Relaxed structures from a DFT study of interstitial H at the single Shockley stacking fault (4,2) on (0001) in SiC (P63mc)

They can include metastable forms and reference structures, such as a clean host or a free molecule. Learned potentials proposed many of the starting structures, and made any amorphous part.

A guest at one site (C144HSi144, charge +1), relaxed in r2SCAN:
289
Lattice="9.2357 -5.3322 0 0 10.6644 0 -1.5393 -0.8887 30.214" pbc="T T T"
Si 7.698 -2.669 -0.002
Si 3.08 -0.003 -0.002
Si 6.159 -0.003 -0.002
Si 1.541 2.663 -0.002
Si 4.62 2.663 -0.002
Si 7.698 2.663 -0.002
Si 0.002 5.329 -0.002
Si 3.08 5.329 -0.002
Si 6.159 5.329 -0.002
Si 1.541 7.996 -0.002
Si 4.619 7.996 -0.002
Si 0.002 10.662 -0.002
C 4.62 -2.671 1.893
C 7.698 -2.671 1.893
C 0.002 -0.004 1.893
C 3.08 -0.004 1.893
C 6.159 -0.004 1.893
C 1.541 2.662 1.893
C 4.62 2.662 1.893
C 7.698 2.662 1.893
C 0.002 5.328 1.893
C 3.08 5.328 1.893
C 6.159 5.328 1.893
C 1.541 7.994 1.893
Si 6.159 -3.56 2.514
Si 1.541 -0.894 2.514
Si 4.62 -0.894 2.514
Si 7.698 -0.893 2.514
Si 0.002 1.773 2.514
Si 3.08 1.773 2.514
Si 6.159 1.773 2.514
Si 1.541 4.439 2.514
Si 4.62 4.439 2.514
Si 7.698 4.439 2.514
Si 0.002 7.105 2.514
Si 3.08 7.105 2.514
C 6.159 -3.561 4.405
C 1.541 -0.895 4.405
C 4.62 -0.895 4.405
C 7.698 -0.895 4.405
C 0.002 1.771 4.405
C 3.08 1.771 4.406
C 6.159 1.771 4.405
C 1.541 4.437 4.406
C 4.62 4.437 4.406
C 7.698 4.437 4.405
C 0.002 7.103 4.405
C 3.08 7.103 4.406
Si 7.698 -4.45 5.026
Si 3.08 -1.785 5.026
Si 6.159 -1.785 5.026
Si 1.541 0.882 5.025
Si 4.62 0.882 5.025
Si 7.699 0.882 5.026
Si 0.001 3.548 5.026
Si 3.08 3.548 5.025
Si 6.159 3.548 5.026
Si 1.541 6.214 5.026
Si 4.62 6.214 5.026
Si 0.002 8.88 5.026
C 7.697 -4.452 6.919
C 3.08 -1.787 6.919
C 6.159 -1.787 6.919
C 1.54 0.88 6.919
C 4.621 0.88 6.919
C 7.699 0.881 6.919
C 0.001 3.547 6.919
C 3.08 3.547 6.92
C 6.16 3.547 6.919
C 1.541 6.213 6.92
C 4.62 6.213 6.92
C 0.002 8.878 6.919
Si 4.62 -2.675 7.544
Si 7.698 -2.675 7.544
Si -0.001 -0.01 7.54
Si 3.08 -0.01 7.539
Si 6.162 -0.01 7.54
Si 1.54 2.658 7.54
Si 4.621 2.658 7.54
Si 7.698 2.657 7.544
Si 0.002 5.324 7.545
Si 3.08 5.325 7.542
Si 6.159 5.324 7.545
Si 1.541 7.989 7.544
C 4.62 -2.677 9.445
C 7.699 -2.677 9.444
C -0.004 -0.013 9.44
C 3.08 -0.011 9.441
C 6.164 -0.013 9.44
C 1.539 2.656 9.442
C 4.621 2.656 9.442
C 7.698 2.655 9.444
C 0.002 5.323 9.446
C 3.08 5.325 9.445
C 6.159 5.323 9.446
C 1.541 7.988 9.445
Si 1.532 0.873 10.036
Si 4.629 0.873 10.036
Si 3.08 3.549 10.044
Si 7.697 -4.452 10.065
Si 3.08 -1.791 10.061
Si 6.16 -1.79 10.062
Si 7.7 0.88 10.065
Si -0.001 3.546 10.062
Si 6.162 3.546 10.062
Si 1.54 6.211 10.065
Si 4.621 6.211 10.065
Si 0.001 8.874 10.062
C 1.523 0.864 11.945
C 4.637 0.864 11.945
C 7.7 -4.452 11.96
C 3.08 -1.79 11.956
C 6.161 -1.79 11.957
C 7.696 0.88 11.96
C -0.002 3.546 11.958
C 3.08 3.532 11.953
C 6.162 3.546 11.958
C 1.542 6.208 11.96
C 4.618 6.208 11.96
C 0 8.874 11.957
Si 3.08 1.71 12.409
Si 6.159 -3.565 12.586
Si 1.537 -0.914 12.578
Si 4.623 -0.914 12.578
Si 7.695 -0.896 12.587
Si -0.007 1.776 12.588
Si 6.168 1.776 12.588
Si 1.527 4.436 12.583
Si 4.633 4.436 12.583
Si 7.701 4.436 12.587
Si 0.001 7.1 12.586
Si 3.08 7.097 12.586
H 3.083 2.71 13.839
C 6.155 -3.552 14.475
C 1.542 -0.879 14.467
C 4.619 -0.879 14.467
C 7.697 -0.889 14.477
C -0.005 1.775 14.481
C 3.08 1.835 14.525
C 6.166 1.775 14.481
C 1.538 4.437 14.482
C 4.622 4.437 14.482
C 7.699 4.443 14.477
C 0.005 7.112 14.475
C 3.08 7.107 14.476
Si 4.617 -2.667 15.107
Si 7.687 -2.663 15.112
Si -0.004 -0.001 15.112
Si 3.08 -0.025 15.091
Si 6.164 -0.001 15.112
Si 7.709 2.67 15.112
Si -0.003 5.338 15.111
Si 3.08 5.335 15.116
Si 6.164 5.338 15.111
Si 1.543 7.997 15.107
Si 1.47 2.688 15.172
Si 4.691 2.688 15.172
C 4.618 -2.659 16.989
C 7.696 -2.661 16.995
C 0.001 0.004 16.993
C 3.08 0.024 16.969
C 6.159 0.004 16.993
C 1.531 2.675 17.022
C 4.629 2.675 17.023
C 7.699 2.672 16.995
C 0.001 5.338 16.995
C 3.08 5.336 16.996
C 6.16 5.338 16.994
C 1.542 8.006 16.989
Si 7.698 -4.437 17.634
Si 3.08 -1.769 17.622
Si 6.157 -1.773 17.633
Si 1.535 0.892 17.637
Si 4.625 0.892 17.637
Si 7.698 0.895 17.634
Si -0.011 3.567 17.647
Si 3.08 3.566 17.644
Si 6.171 3.567 17.647
Si 1.54 6.228 17.632
Si 4.62 6.228 17.632
Si 0.003 8.891 17.633
C 7.699 -4.438 19.521
C 3.08 -1.768 19.511
C 6.158 -1.773 19.519
C 1.542 0.892 19.52
C 4.618 0.892 19.52
C 7.697 0.894 19.521
C -0.002 3.562 19.528
C 3.08 3.56 19.525
C 6.162 3.562 19.528
C 1.541 6.227 19.519
C 4.619 6.226 19.519
C 0.002 8.891 19.519
Si 4.619 -2.66 20.148
Si 1.541 8.004 20.148
Si 7.696 -2.662 20.154
Si 0.001 0.003 20.152
Si 3.08 0.005 20.152
Si 6.159 0.003 20.152
Si 1.54 2.671 20.153
Si 4.62 2.671 20.153
Si 7.7 2.67 20.154
Si 0.001 5.339 20.154
Si 3.08 5.339 20.152
Si 6.159 5.339 20.154
C 4.618 -2.662 22.03
C 7.697 -2.663 22.034
C 0.002 0.003 22.032
C 3.08 0.003 22.032
C 6.159 0.003 22.032
C 1.54 2.669 22.033
C 4.62 2.669 22.033
C 7.699 2.669 22.034
C 0.002 5.337 22.034
C 3.08 5.336 22.032
C 6.158 5.337 22.034
C 1.542 8.002 22.03
Si 6.158 -3.551 22.669
Si 1.541 -0.886 22.668
Si 4.619 -0.886 22.668
Si 7.698 -0.885 22.669
Si 0.001 1.78 22.669
Si 3.08 1.78 22.669
Si 6.159 1.78 22.669
Si 1.541 4.447 22.668
Si 4.619 4.447 22.668
Si 7.698 4.447 22.669
Si 0.003 7.113 22.669
Si 3.08 7.113 22.668
C 6.158 -3.553 24.557
C 1.541 -0.887 24.557
C 4.619 -0.887 24.557
C 7.698 -0.887 24.557
C 0.001 1.779 24.557
C 3.08 1.779 24.557
C 6.159 1.779 24.557
C 1.541 4.445 24.557
C 4.619 4.445 24.557
C 7.698 4.445 24.557
C 0.002 7.111 24.557
C 3.08 7.111 24.557
Si 4.619 -2.665 25.184
Si 7.698 -2.665 25.184
Si 0.002 0.001 25.184
Si 3.08 0.001 25.184
Si 6.159 0.001 25.184
Si 1.541 2.667 25.184
Si 4.619 2.667 25.184
Si 7.698 2.667 25.184
Si 0.002 5.333 25.184
Si 3.08 5.333 25.184
Si 6.158 5.333 25.184
Si 1.541 8 25.184
C 4.619 -2.667 27.069
C 7.698 -2.667 27.069
C 0.002 -0.001 27.069
C 3.08 -0.001 27.069
C 6.159 -0.001 27.069
C 1.541 2.666 27.069
C 4.619 2.666 27.069
C 7.698 2.666 27.069
C 0.002 5.332 27.069
C 3.08 5.332 27.069
C 6.159 5.332 27.069
C 1.541 7.998 27.069
Si 7.698 -4.444 27.696
Si 3.08 -1.778 27.696
Si 6.159 -1.778 27.696
Si 1.541 0.888 27.696
Si 4.619 0.888 27.696
Si 7.698 0.888 27.696
Si 0.002 3.554 27.696
Si 3.08 3.554 27.696
Si 6.159 3.554 27.696
Si 1.541 6.22 27.696
Si 4.619 6.22 27.696
Si 0.002 8.886 27.696
C 7.698 -4.446 29.583
C 3.08 -1.78 29.583
C 6.159 -1.78 29.583
C 1.541 0.886 29.583
C 4.62 0.886 29.583
C 7.698 0.886 29.583
C 0.002 3.552 29.583
C 3.08 3.552 29.583
C 6.159 3.552 29.583
C 1.541 6.218 29.583
C 4.62 6.218 29.583
C 0.002 8.885 29.583

A guest at one site (C144HSi144, charge +1), relaxed in r2SCAN:
289
Lattice="9.2357 -5.3322 0 0 10.6644 0 -1.5393 -0.8887 30.214" pbc="T T T"
Si 4.622 -2.666 0.005
Si 7.701 -2.666 0.005
Si 0.004 0 0.005
Si 3.083 0 0.005
Si 6.161 0 0.005
Si 1.544 2.666 0.005
Si 4.622 2.666 0.005
Si 7.701 2.666 0.005
Si 0.004 5.333 0.005
Si 3.083 5.333 0.005
Si 6.162 5.332 0.005
Si 1.544 7.999 0.005
C 4.622 -2.668 1.898
C 7.701 -2.668 1.898
C 0.004 -0.001 1.898
C 3.083 -0.001 1.898
C 6.161 -0.001 1.898
C 1.544 2.665 1.898
C 4.622 2.665 1.898
C 7.701 2.665 1.898
C 0.004 5.331 1.898
C 3.083 5.331 1.898
C 6.161 5.331 1.898
C 1.544 7.997 1.898
Si 6.161 -3.557 2.521
Si 1.544 -0.89 2.521
Si 4.622 -0.89 2.521
Si 7.701 -0.89 2.521
Si 0.004 1.776 2.521
Si 3.083 1.776 2.521
Si 6.161 1.776 2.521
Si 1.544 4.442 2.521
Si 4.622 4.442 2.521
Si 7.701 4.442 2.521
Si 0.004 7.108 2.521
Si 3.083 7.108 2.521
C 6.161 -3.558 4.41
C 1.544 -0.892 4.41
C 4.622 -0.892 4.41
C 7.701 -0.892 4.41
C 0.004 1.774 4.41
C 3.083 1.774 4.41
C 6.161 1.774 4.41
C 1.544 4.44 4.41
C 4.622 4.44 4.41
C 7.701 4.44 4.41
C 0.004 7.106 4.41
C 3.083 7.106 4.41
Si 7.701 -4.447 5.033
Si 3.083 -1.781 5.033
Si 6.161 -1.781 5.033
Si 1.544 0.885 5.033
Si 4.622 0.885 5.032
Si 7.701 0.885 5.033
Si 0.004 3.551 5.033
Si 3.083 3.551 5.033
Si 6.161 3.551 5.033
Si 1.544 6.217 5.033
Si 4.622 6.217 5.032
Si 0.004 8.883 5.033
C 7.7 -4.449 6.924
C 3.083 -1.783 6.924
C 6.161 -1.782 6.924
C 1.544 0.884 6.924
C 4.622 0.883 6.924
C 7.701 0.883 6.924
C 0.004 3.55 6.924
C 3.083 3.55 6.924
C 6.161 3.549 6.924
C 1.544 6.215 6.924
C 4.622 6.216 6.924
C 0.004 8.882 6.924
Si 4.623 -2.672 7.549
Si 7.701 -2.671 7.549
Si 0.004 -0.005 7.548
Si 3.083 -0.006 7.549
Si 6.161 -0.006 7.55
Si 1.544 2.661 7.549
Si 4.621 2.66 7.549
Si 7.7 2.66 7.549
Si 0.004 5.327 7.55
Si 3.083 5.327 7.55
Si 6.161 5.327 7.549
Si 1.544 7.992 7.549
C 4.624 -2.674 9.447
C 7.701 -2.672 9.448
C 0.004 -0.007 9.447
C 3.083 -0.008 9.447
C 6.161 -0.007 9.448
C 1.544 2.66 9.448
C 4.621 2.658 9.447
C 7.7 2.658 9.448
C 0.004 5.326 9.449
C 3.083 5.325 9.448
C 6.161 5.325 9.447
C 1.544 7.99 9.448
Si 7.699 -4.45 10.061
Si 3.085 -1.786 10.061
Si 6.161 -1.784 10.066
Si 1.545 0.882 10.061
Si 4.622 0.881 10.066
Si 7.7 0.881 10.066
Si 0.004 3.548 10.064
Si 3.083 3.548 10.066
Si 6.159 3.546 10.061
Si 1.544 6.213 10.066
Si 4.622 6.213 10.066
Si 0.004 8.878 10.06
C 7.699 -4.452 11.958
C 3.088 -1.789 11.957
C 6.161 -1.786 11.962
C 1.545 0.88 11.958
C 4.622 0.879 11.961
C 7.7 0.879 11.962
C 0.004 3.548 11.961
C 3.083 3.547 11.962
C 6.156 3.543 11.957
C 1.544 6.212 11.962
C 4.623 6.212 11.961
C 0.004 8.877 11.957
Si 6.159 -3.562 12.581
Si 1.552 -0.903 12.557
Si 4.623 -0.896 12.583
Si 7.7 -0.897 12.584
Si 0.004 1.772 12.565
Si 3.086 1.77 12.581
Si 6.16 1.766 12.581
Si 1.545 4.435 12.584
Si 4.621 4.436 12.583
Si 7.692 4.429 12.557
Si 0.004 7.097 12.58
Si 3.084 7.098 12.581
C 6.158 -3.563 14.477
C 1.56 -0.912 14.465
C 4.62 -0.896 14.48
C 7.702 -0.901 14.48
C 0.004 1.755 14.475
C 3.086 1.77 14.477
C 6.159 1.766 14.476
C 1.543 4.432 14.48
C 4.624 4.436 14.48
C 7.684 4.42 14.465
C 0.004 7.098 14.476
C 3.085 7.098 14.476
Si 0.004 -0.066 14.938
Si 4.619 -2.672 15.105
Si 7.687 -2.673 15.102
Si 3.092 0 15.106
Si 6.161 -0.009 15.104
Si 7.697 2.642 15.096
Si 1.557 2.659 15.102
Si 4.625 2.66 15.105
Si 0.004 5.32 15.105
Si 3.083 5.324 15.104
Si 6.152 5.332 15.106
Si 1.548 7.975 15.096
H 0.007 0.952 16.373
C 4.622 -2.665 16.995
C 7.699 -2.672 17.001
C 3.091 -0.001 16.998
C 6.166 0.004 16.993
C 0.004 0.059 17.033
C 1.546 2.66 17.001
C 4.622 2.667 16.995
C 7.701 2.678 16.985
C 0.004 5.331 16.994
C 3.079 5.336 16.993
C 6.154 5.331 16.998
C 1.543 8.01 16.985
Si 3.09 -1.776 17.635
Si 6.158 -1.769 17.634
Si 4.633 0.893 17.635
Si 7.704 0.889 17.631
Si 0.004 3.558 17.642
Si 3.087 3.563 17.634
Si 6.155 3.556 17.635
Si 1.54 6.222 17.631
Si 4.611 6.225 17.635
Si 0.005 8.863 17.614
Si 7.628 -4.422 17.695
Si 1.617 0.911 17.695
C 3.085 -1.771 19.522
C 6.162 -1.77 19.523
C 4.624 0.894 19.524
C 7.703 0.898 19.519
C 0.004 3.559 19.528
C 3.082 3.562 19.523
C 6.159 3.561 19.522
C 1.542 6.23 19.519
C 4.621 6.227 19.524
C 0.004 8.91 19.497
C 7.69 -4.435 19.551
C 1.554 0.898 19.551
Si 7.698 2.676 20.148
Si 1.546 8.008 20.148
Si 4.624 -2.661 20.156
Si 7.698 -2.65 20.167
Si 0.004 0.011 20.163
Si 3.095 0.001 20.169
Si 6.164 0.008 20.155
Si 1.547 2.682 20.167
Si 4.621 2.672 20.156
Si 0.004 5.341 20.155
Si 3.081 5.34 20.155
Si 6.15 5.333 20.169
C 4.623 -2.66 22.036
C 7.7 -2.659 22.042
C 0.004 0.006 22.037
C 3.086 0.004 22.043
C 6.163 0.006 22.036
C 1.544 2.674 22.042
C 4.622 2.672 22.036
C 7.704 2.675 22.029
C 0.004 5.339 22.035
C 3.081 5.339 22.036
C 6.158 5.336 22.043
C 1.541 8.007 22.029
Si 6.16 -3.549 22.677
Si 1.545 -0.884 22.675
Si 4.626 -0.884 22.677
Si 7.701 -0.881 22.677
Si 0.004 1.785 22.677
Si 3.085 1.783 22.677
Si 6.163 1.784 22.671
Si 4.619 4.448 22.677
Si 7.7 4.449 22.675
Si 1.543 4.452 22.677
Si 0.004 7.116 22.671
Si 3.082 7.116 22.671
C 6.161 -3.551 24.563
C 1.544 -0.885 24.561
C 4.624 -0.885 24.563
C 7.701 -0.884 24.563
C 0.004 1.781 24.563
C 3.083 1.781 24.563
C 6.162 1.782 24.559
C 1.543 4.448 24.563
C 4.621 4.448 24.563
C 7.701 4.448 24.561
C 0.004 7.114 24.559
C 3.082 7.115 24.559
Si 4.622 -2.662 25.191
Si 7.701 -2.662 25.192
Si 0.004 0.004 25.192
Si 3.083 0.004 25.191
Si 6.162 0.005 25.191
Si 1.544 2.67 25.192
Si 4.623 2.67 25.191
Si 7.701 2.67 25.191
Si 0.004 5.337 25.191
Si 3.082 5.337 25.191
Si 6.161 5.336 25.191
Si 1.543 8.002 25.191
C 4.622 -2.664 27.074
C 7.701 -2.664 27.074
C 0.004 0.002 27.074
C 3.083 0.002 27.074
C 6.162 0.003 27.074
C 1.544 2.669 27.074
C 4.623 2.668 27.074
C 7.701 2.668 27.074
C 0.004 5.335 27.074
C 3.083 5.335 27.074
C 6.162 5.334 27.074
C 1.543 8.001 27.074
Si 7.701 -4.441 27.703
Si 3.083 -1.775 27.703
Si 6.161 -1.775 27.703
Si 1.544 0.891 27.703
Si 4.622 0.891 27.703
Si 7.701 0.891 27.703
Si 0.004 3.557 27.703
Si 3.083 3.557 27.703
Si 6.162 3.557 27.703
Si 1.544 6.223 27.703
Si 4.622 6.223 27.703
Si 0.004 8.889 27.703
C 7.701 -4.443 29.588
C 3.083 -1.777 29.588
C 6.161 -1.777 29.588
C 1.544 0.889 29.588
C 4.622 0.889 29.588
C 7.701 0.889 29.588
C 0.004 3.555 29.588
C 3.083 3.555 29.588
C 6.162 3.555 29.588
C 1.544 6.222 29.588
C 4.622 6.221 29.588
C 0.004 8.888 29.588

A guest at one site (C144HSi144, charge +1), relaxed in r2SCAN:
289
Lattice="9.2357 -5.3322 0 0 10.6644 0 -1.5393 -0.8887 30.214" pbc="T T T"
Si 7.697 -2.668 0.001
Si 3.079 -0.001 0.001
Si 6.157 -0.002 0.001
Si 1.54 2.665 0.001
Si 4.618 2.665 0.001
Si 7.696 2.665 0.001
Si 0 5.331 0.001
Si 3.079 5.331 0.001
Si 6.157 5.331 0.001
Si 1.539 7.997 0.001
Si 4.618 7.997 0.001
Si 0 10.663 0.001
C 4.618 -2.667 1.892
C 7.696 -2.667 1.892
C 0 -0.001 1.892
C 3.078 -0.001 1.892
C 6.157 -0.001 1.892
C 1.539 2.665 1.892
C 4.617 2.665 1.892
C 7.696 2.665 1.892
C 0 5.331 1.892
C 3.078 5.331 1.892
C 6.157 5.331 1.892
C 1.539 7.997 1.892
Si 6.157 -3.556 2.518
Si 1.539 -0.89 2.518
Si 4.617 -0.89 2.518
Si 7.696 -0.89 2.518
Si 0 1.776 2.518
Si 3.078 1.776 2.518
Si 6.157 1.776 2.518
Si 1.539 4.442 2.518
Si 4.617 4.442 2.518
Si 7.696 4.442 2.518
Si 0 7.108 2.518
Si 3.078 7.109 2.518
C 6.156 -3.556 4.405
C 1.538 -0.89 4.405
C 4.617 -0.89 4.405
C 7.696 -0.89 4.405
C -0.001 1.777 4.405
C 3.078 1.777 4.405
C 6.156 1.777 4.405
C 1.538 4.443 4.405
C 4.617 4.443 4.405
C 7.696 4.443 4.405
C -0.001 7.109 4.405
C 3.078 7.109 4.405
Si 7.695 -4.444 5.031
Si 3.078 -1.778 5.031
Si 6.156 -1.778 5.031
Si 1.538 0.888 5.031
Si 4.617 0.888 5.031
Si 7.695 0.888 5.031
Si -0.001 3.554 5.031
Si 3.078 3.554 5.031
Si 6.156 3.554 5.031
Si 1.538 6.22 5.031
Si 4.617 6.22 5.031
Si -0.001 8.886 5.031
C 7.695 -4.444 6.921
C 3.077 -1.778 6.921
C 6.156 -1.778 6.921
C 1.538 0.888 6.921
C 4.616 0.888 6.921
C 7.695 0.888 6.921
C -0.001 3.554 6.921
C 3.077 3.554 6.921
C 6.156 3.554 6.921
C 1.538 6.22 6.921
C 4.616 6.22 6.921
C -0.001 8.886 6.921
Si 4.616 -2.667 7.549
Si 7.695 -2.666 7.549
Si -0.001 0 7.549
Si 3.077 0 7.549
Si 6.156 -0.001 7.549
Si 1.538 2.665 7.549
Si 4.616 2.666 7.549
Si 7.695 2.666 7.549
Si -0.001 5.332 7.549
Si 3.077 5.332 7.549
Si 6.156 5.332 7.549
Si 1.538 7.998 7.549
C 4.616 -2.666 9.446
C 7.694 -2.666 9.447
C -0.002 0 9.446
C 3.076 0 9.446
C 6.155 0 9.446
C 1.537 2.666 9.446
C 4.616 2.666 9.446
C 7.695 2.666 9.446
C -0.002 5.332 9.446
C 3.077 5.332 9.446
C 6.155 5.332 9.446
C 1.537 7.998 9.446
Si 7.694 -4.444 10.066
Si 3.076 -1.777 10.066
Si 6.154 -1.777 10.066
Si 1.537 0.888 10.066
Si 4.616 0.888 10.066
Si 7.694 0.888 10.065
Si -0.002 3.554 10.066
Si 3.077 3.554 10.066
Si 6.156 3.555 10.065
Si 1.537 6.22 10.065
Si 4.616 6.221 10.065
Si -0.002 8.887 10.066
C 7.694 -4.443 11.96
C 3.076 -1.777 11.96
C 6.153 -1.776 11.961
C 1.537 0.889 11.96
C 4.615 0.889 11.96
C 7.694 0.889 11.958
C -0.003 3.555 11.96
C 3.076 3.554 11.96
C 6.156 3.555 11.959
C 1.537 6.22 11.959
C 4.616 6.221 11.958
C -0.002 8.887 11.96
Si 6.154 -3.554 12.579
Si 1.537 -0.888 12.58
Si 4.613 -0.887 12.582
Si 7.693 -0.888 12.579
Si -0.003 1.777 12.579
Si 3.076 1.777 12.58
Si 6.155 1.777 12.578
Si 1.537 4.442 12.58
Si 4.616 4.443 12.578
Si 7.695 4.444 12.579
Si -0.002 7.109 12.578
Si 3.076 7.109 12.578
C 6.154 -3.554 14.474
C 1.536 -0.888 14.479
C 4.61 -0.886 14.482
C 7.693 -0.888 14.474
C -0.003 1.778 14.478
C 3.075 1.778 14.479
C 6.155 1.777 14.473
C 1.537 4.442 14.478
C 4.615 4.443 14.473
C 7.695 4.444 14.477
C -0.002 7.11 14.473
C 3.076 7.11 14.473
Si 4.614 -2.666 15.094
Si 7.692 -2.665 15.092
Si -0.003 0 15.093
Si 3.071 0.003 15.101
Si 6.154 0.001 15.094
Si 1.536 2.666 15.093
Si 4.618 2.667 15.092
Si 7.693 2.665 15.091
Si -0.004 5.333 15.092
Si 3.077 5.333 15.091
Si 6.153 5.333 15.092
Si 1.538 7.996 15.092
C 4.615 -2.664 16.988
C 7.693 -2.665 16.988
C -0.004 0 17.003
C 3.063 0.007 17.018
C 6.153 -0.001 16.988
C 1.536 2.668 17.003
C 4.618 2.666 16.988
C 7.693 2.664 16.985
C -0.003 5.334 16.986
C 3.077 5.334 16.985
C 6.153 5.331 16.986
C 1.539 7.996 16.988
Si 7.683 -4.441 17.609
Si 3.077 -1.785 17.618
Si 6.154 -1.777 17.616
Si 1.519 0.899 17.592
Si 4.622 0.892 17.618
Si 7.693 0.887 17.613
Si -0.01 3.563 17.609
Si 3.088 3.562 17.606
Si 6.157 3.555 17.614
Si 1.538 6.219 17.614
Si 4.616 6.222 17.613
Si -0.003 8.873 17.606
C 7.689 -4.446 19.506
C 3.087 -1.794 19.512
C 6.164 -1.782 19.513
C 4.635 0.888 19.512
C 7.698 0.882 19.51
C -0.003 3.561 19.506
C 3.106 3.572 19.502
C 6.161 3.551 19.512
C 1.543 6.218 19.512
C 4.624 6.221 19.51
C -0.003 8.853 19.502
C 1.565 0.872 19.561
Si 4.63 -2.675 20.144
Si 7.697 -2.668 20.146
Si -0.1 -0.086 20.131
Si 3.152 -0.044 20.145
Si 6.17 -0.008 20.144
Si 7.686 2.646 20.143
Si 4.631 2.663 20.146
Si 1.563 2.794 20.131
Si 0 5.344 20.143
Si 3.089 5.35 20.143
Si 6.146 5.325 20.143
Si 1.547 7.986 20.146
H 1.303 1.025 20.631
C 4.62 -2.669 22.027
C 7.696 -2.667 22.025
C -0.003 -0.007 22.011
C 3.083 -0.004 22.022
C 6.16 -0.003 22.027
C 1.543 2.67 22.011
C 4.622 2.665 22.026
C 7.697 2.662 22.026
C 0.001 5.331 22.025
C 3.081 5.332 22.026
C 6.157 5.33 22.026
C 1.541 7.993 22.026
Si 6.157 -3.558 22.667
Si 1.543 -0.901 22.664
Si 4.625 -0.894 22.67
Si 7.698 -0.889 22.667
Si -0.01 1.782 22.665
Si 3.09 1.779 22.663
Si 6.16 1.773 22.667
Si 4.619 4.443 22.667
Si 7.688 4.436 22.669
Si 1.541 4.452 22.669
Si 0 7.107 22.667
Si 3.082 7.108 22.667
C 1.54 -0.89 24.548
C 0.003 1.774 24.547
C 3.079 1.776 24.548
C 6.159 -3.557 24.553
C 4.619 -0.891 24.554
C 7.698 -0.891 24.553
C 6.158 1.775 24.553
C 1.541 4.441 24.552
C 4.619 4.442 24.553
C 7.698 4.441 24.552
C 0.001 7.107 24.553
C 3.08 7.108 24.553
Si 4.619 -2.668 25.186
Si 7.697 -2.668 25.184
Si 0.001 -0.003 25.183
Si 3.08 -0.002 25.183
Si 6.159 -0.002 25.186
Si 1.541 2.664 25.183
Si 4.62 2.665 25.184
Si 7.698 2.663 25.185
Si 0 5.33 25.185
Si 3.081 5.331 25.185
Si 6.158 5.331 25.185
Si 1.54 7.995 25.184
C 4.619 -2.668 27.066
C 7.698 -2.668 27.065
C 0.001 -0.001 27.064
C 3.079 -0.002 27.064
C 6.158 -0.002 27.066
C 1.54 2.664 27.064
C 4.618 2.664 27.065
C 7.697 2.664 27.066
C 0.001 5.331 27.066
C 3.079 5.33 27.066
C 6.158 5.33 27.066
C 1.54 7.997 27.065
Si 7.697 -4.445 27.697
Si 3.079 -1.779 27.697
Si 6.158 -1.779 27.698
Si 1.54 0.887 27.697
Si 4.618 0.887 27.697
Si 7.697 0.887 27.698
Si 0.001 3.553 27.697
Si 3.079 3.553 27.697
Si 6.157 3.553 27.698
Si 1.54 6.22 27.698
Si 4.619 6.219 27.698
Si 0.001 8.885 27.697
C 7.697 -4.445 29.58
C 3.079 -1.779 29.58
C 6.158 -1.779 29.58
C 1.539 0.887 29.58
C 4.618 0.887 29.58
C 7.697 0.887 29.581
C 0 3.553 29.58
C 3.079 3.553 29.58
C 6.157 3.553 29.58
C 1.54 6.22 29.58
C 4.618 6.219 29.581
C 0 8.886 29.58
